Relaxed structures: Fm-3m TiN(100) on I4/mmm WSi2(001)

5 cells of TiN(100) on 4 of WSi2(001), with [031] along [100]; the film is strained by −4.3% and −4.3% in the plane and +1.6% along its normal. The learned potential PET-MAD placed the film on the substrate, for up to three pairs of terminations. DFT then relaxed up to 6 Å on each side of the interface, with the rest of the substrate held and the rest of the film rigid, and the same atoms of each slab alone.

The interface (30 N, 24 Si, 30 Ti and 12 W atoms), relaxed in r2SCAN+rVV10:
96
Lattice="6.4072 0 0 0 6.4072 0 0 0 38.4" pbc="T T F"
Si 1.607 1.6 7.371
Si 4.811 1.6 7.371
Si 1.607 4.804 7.371
Si 4.811 4.804 7.371
W 0.003 3.203 8.648
W 3.206 3.203 8.648
W 0.003 6.407 8.648
W 3.206 6.407 8.648
Si 1.605 1.6 9.899
Si 4.809 1.6 9.899
Si 1.605 4.804 9.899
Si 4.809 4.804 9.899
Si 0.001 3.203 11.204
Si 3.205 3.203 11.204
Si 0.001 6.406 11.204
Si 3.205 6.406 11.204
W 1.602 1.602 12.493
W 4.805 1.602 12.493
W 1.602 4.805 12.493
W 4.805 4.805 12.493
Si 3.214 0.003 13.81
Si 0.008 3.209 13.816
Si 3.204 3.204 13.818
Si -0.001 6.405 13.802
Si 1.611 1.605 15.107
Si 4.81 1.63 15.111
Si 1.638 4.807 15.115
Si 4.796 4.781 15.136
W 0.019 6.392 16.329
W 3.252 0.039 16.402
W 0.015 3.199 16.389
W 3.163 3.199 16.458
Si 4.92 1.627 17.635
Si 1.59 4.953 17.645
Si 1.565 1.464 17.726
Si 4.772 4.804 17.733
Ti 3.576 0.803 19.584
N 1.571 1.436 19.597
Ti 2.234 3.427 19.556
Ti 6.031 2.08 20.105
Ti 0.981 5.881 20.149
N 5.416 0.16 20.305
N 4.068 2.707 20.261
N 0.352 3.982 20.27
Ti 4.766 4.67 20.293
N 2.897 5.319 20.287
N 6.09 2.08 22.298
N 0.956 5.94 22.31
Ti 5.424 0.167 22.375
N 3.507 0.797 22.416
Ti 4.138 2.704 22.355
N 2.238 3.356 22.417
Ti 0.34 3.996 22.355
N 4.809 4.632 22.379
Ti 2.874 5.285 22.375
Ti 1.62 1.451 22.512
Ti 6.073 2.083 24.497
Ti 2.244 3.365 24.547
Ti 4.8 4.643 24.49
Ti 0.956 5.913 24.493
N 5.445 0.16 24.561
Ti 3.528 0.796 24.551
N 1.595 1.435 24.556
N 4.154 2.719 24.562
N 0.318 3.995 24.558
N 2.879 5.285 24.564
Ti 5.441 0.157 26.717
N 3.52 0.797 26.687
Ti 1.597 1.438 26.717
N 6.083 2.078 26.687
Ti 4.16 2.72 26.717
N 2.238 3.36 26.687
Ti 0.315 4.001 26.717
N 4.801 4.641 26.687
Ti 2.878 5.283 26.717
N 0.957 5.923 26.687
N 5.439 0.155 28.846
Ti 3.515 0.795 28.826
N 1.595 1.436 28.846
Ti 6.078 2.077 28.826
N 4.158 2.718 28.846
Ti 2.234 3.358 28.826
N 0.314 3.999 28.846
Ti 4.797 4.64 28.826
N 2.876 5.28 28.846
Ti 0.953 5.921 28.826
Ti 5.44 0.155 30.867
Ti 1.596 1.436 30.867
Ti 4.158 2.718 30.867
Ti 0.314 3.999 30.867
Ti 2.877 5.281 30.867
N 3.519 0.797 31.1
N 6.081 2.079 31.1
N 2.237 3.36 31.1
N 4.8 4.641 31.1
N 0.956 5.923 31.1

The strained slab of Fm-3m TiN(100) alone (30 N and 30 Ti atoms), relaxed in r2SCAN+rVV10:
60
Lattice="6.4072 0 0 0 6.4072 0 0 0 24" pbc="T T F"
N 5.481 0.217 6.543
N 1.637 1.498 6.543
N 4.199 2.78 6.543
N 0.355 4.061 6.543
N 2.918 5.342 6.543
Ti 3.559 0.857 6.759
Ti 6.122 2.139 6.758
Ti 2.277 3.42 6.759
Ti 4.84 4.702 6.758
Ti 0.996 5.983 6.758
Ti 5.481 0.217 8.816
N 3.559 0.858 8.751
Ti 1.637 1.498 8.816
N 6.122 2.139 8.751
Ti 4.2 2.78 8.816
N 2.277 3.42 8.751
Ti 0.355 4.061 8.816
N 4.84 4.702 8.751
Ti 2.918 5.343 8.816
N 0.996 5.983 8.751
Ti 3.559 0.858 10.858
Ti 6.122 2.139 10.858
Ti 2.278 3.421 10.858
Ti 4.84 4.702 10.858
Ti 0.996 5.983 10.858
N 5.481 0.217 10.956
N 1.637 1.498 10.956
N 4.2 2.78 10.956
N 0.356 4.061 10.956
N 2.918 5.343 10.956
Ti 5.481 0.217 13.091
N 3.56 0.857 13.061
Ti 1.637 1.499 13.091
N 6.123 2.139 13.061
Ti 4.2 2.78 13.091
N 2.279 3.42 13.061
Ti 0.355 4.062 13.091
N 4.841 4.702 13.061
Ti 2.918 5.343 13.091
N 0.997 5.983 13.061
N 5.479 0.215 15.22
Ti 3.555 0.856 15.199
N 1.635 1.497 15.22
Ti 6.118 2.137 15.199
N 4.198 2.778 15.22
Ti 2.274 3.419 15.199
N 0.354 4.06 15.22
Ti 4.837 4.7 15.199
N 2.916 5.341 15.22
Ti 0.993 5.982 15.199
Ti 5.48 0.215 17.241
Ti 1.636 1.497 17.241
Ti 4.199 2.778 17.241
Ti 0.354 4.06 17.241
Ti 2.917 5.341 17.241
N 3.559 0.858 17.474
N 6.122 2.139 17.474
N 2.277 3.421 17.474
N 4.84 4.702 17.474
N 0.996 5.983 17.474
